Relaxed surfaces of WRuTa2 (Fm-3m)

Miller indices refer to the conventional cell with roughly a = 6.4 Å. A slab's termination, or an adsorbate's site, needn't be the most stable one. Unless it was free, the lattice is the bulk crystal's, which may come from another functional.

A (110) slab (7 Ru, 14 Ta and 7 W atoms), relaxed in r2SCAN:
28
Lattice="4.5102 0 0 0 6.3784 0 0 0 28.4306" pbc="T T F"
W 0 0 7.516
Ta 2.255 1.595 7.514
Ta 2.255 4.783 7.514
Ru 0 3.189 7.59
Ru 2.255 0 9.708
Ta 0 1.588 9.692
W 2.255 3.189 9.713
Ta 0 4.791 9.692
W 0 0 11.964
Ta 2.255 1.597 11.97
Ru 0 3.189 11.961
Ta 2.255 4.781 11.97
Ru 2.255 0 14.215
Ta 0 1.593 14.215
W 2.255 3.189 14.215
Ta 0 4.785 14.215
W 0 0 16.467
Ta 2.255 1.597 16.461
Ru 0 3.189 16.47
Ta 2.255 4.781 16.461
Ru 2.255 0 18.722
Ta 0 1.588 18.739
W 2.255 3.189 18.718
Ta 0 4.791 18.739
Ru 0 3.189 20.84
W 0 0 20.914
Ta 2.255 1.595 20.916
Ta 2.255 4.783 20.916

A (111) slab (4 Ru, 8 Ta and 4 W atoms), relaxed in r2SCAN with the first 6 atoms held:
16
Lattice="4.5102 0 0 -2.2551 3.906 0 0 0 28.7096" pbc="T T F"
Ta 0 0 12.053
W 0 2.604 12.974
Ta 2.255 1.302 13.894
Ru 0 0 14.815
Ta 0 2.604 15.736
W 2.255 1.302 16.656
Ru 0 2.604 7.75
Ta 2.255 1.302 8.383
W 0 0 9.254
Ta 0 2.604 10.208
Ru 2.255 1.302 11.088
Ta 0 0 17.594
Ru 0 2.604 18.508
Ta 2.255 1.302 19.472
W 0 0 20.287
Ta 0 2.604 21.042

A (331) slab (16 Ru, 32 Ta and 16 W atoms), relaxed in r2SCAN:
64
Lattice="4.5102 0 0 0 19.6595 0 0 0 26.6064" pbc="T T F"
Ru 0 2.926 7.691
Ta 2.255 1.513 7.942
Ta 0 11.272 8.018
W 2.255 9.809 8.277
W 0 19.627 8.292
Ta 0 8.239 8.613
Ta 2.255 18.104 8.623
Ru 2.255 6.73 9.037
Ru 0 16.549 9.076
Ta 0 5.158 9.241
Ta 2.255 15.042 9.311
W 2.255 3.631 9.625
W 0 13.448 9.644
Ta 0 2.061 10.025
Ta 2.255 11.945 9.961
Ru 2.255 0.518 10.392
Ru 0 10.347 10.365
Ta 2.255 8.819 10.726
Ta 0 18.62 10.756
W 0 7.251 11.1
W 2.255 17.078 11.132
Ta 2.255 5.69 11.435
Ta 0 15.512 11.472
Ru 0 4.16 11.794
Ru 2.255 14.001 11.823
Ta 2.255 2.606 12.203
Ta 0 12.435 12.186
W 0 1.039 12.6
W 2.255 10.881 12.562
Ta 0 9.315 12.943
Ta 2.255 19.146 12.975
Ru 2.255 7.765 13.295
Ru 0 17.585 13.311
Ta 0 6.205 13.631
Ta 2.255 16.036 13.664
W 2.255 4.652 14.006
W 0 14.469 14.044
Ta 0 3.085 14.404
Ta 2.255 12.915 14.42
Ru 2.255 1.531 14.812
Ru 0 11.349 14.784
Ta 2.255 9.838 15.134
Ta 0 0.001 15.171
W 0 8.272 15.474
W 2.255 18.1 15.506
Ta 2.255 6.731 15.85
Ta 0 16.532 15.881
Ru 0 5.173 16.215
Ru 2.255 15.004 16.241
Ta 2.255 3.63 16.581
Ta 0 13.406 16.645
W 0 2.06 16.982
W 2.255 11.903 16.962
Ta 0 10.308 17.296
Ta 2.255 0.533 17.365
Ru 2.255 8.801 17.53
Ru 0 18.621 17.569
Ta 0 7.246 17.984
Ta 2.255 17.111 17.993
W 2.255 5.723 18.314
W 0 15.542 18.329
Ta 2.255 14.079 18.589
Ta 0 4.178 18.664
Ru 2.255 2.765 18.916

A (211) slab (8 Ru, 16 Ta and 8 W atoms), relaxed in r2SCAN:
32
Lattice="4.5102 0 0 0 11.0477 0 0 0 24.0139" pbc="T T F"
W 0 0.052 7.57
Ta 0 2.789 7.64
Ta 0 8.409 7.611
Ru 0 5.499 7.704
Ta 2.255 4.615 8.691
W 2.255 7.424 8.739
Ta 2.255 10.173 8.73
Ru 2.255 1.917 8.756
Ta 0 0.863 10.045
Ta 0 6.442 10.039
W 0 3.646 10.073
Ru 0 9.178 10.055
Ta 2.255 2.742 11.335
Ru 2.255 5.507 11.295
Ta 2.255 8.286 11.32
W 2.255 11.037 11.354
Ru 0 1.859 12.718
Ta 0 4.624 12.679
W 0 7.376 12.66
Ta 0 10.127 12.694
W 2.255 3.719 13.941
Ta 2.255 0.923 13.975
Ta 2.255 6.502 13.969
Ru 2.255 9.235 13.959
Ta 0 2.75 15.323
Ru 0 5.448 15.258
Ta 0 8.24 15.284
W 0 10.989 15.275
Ru 2.255 1.866 16.31
Ta 2.255 4.577 16.374
W 2.255 7.313 16.444
Ta 2.255 10.004 16.402
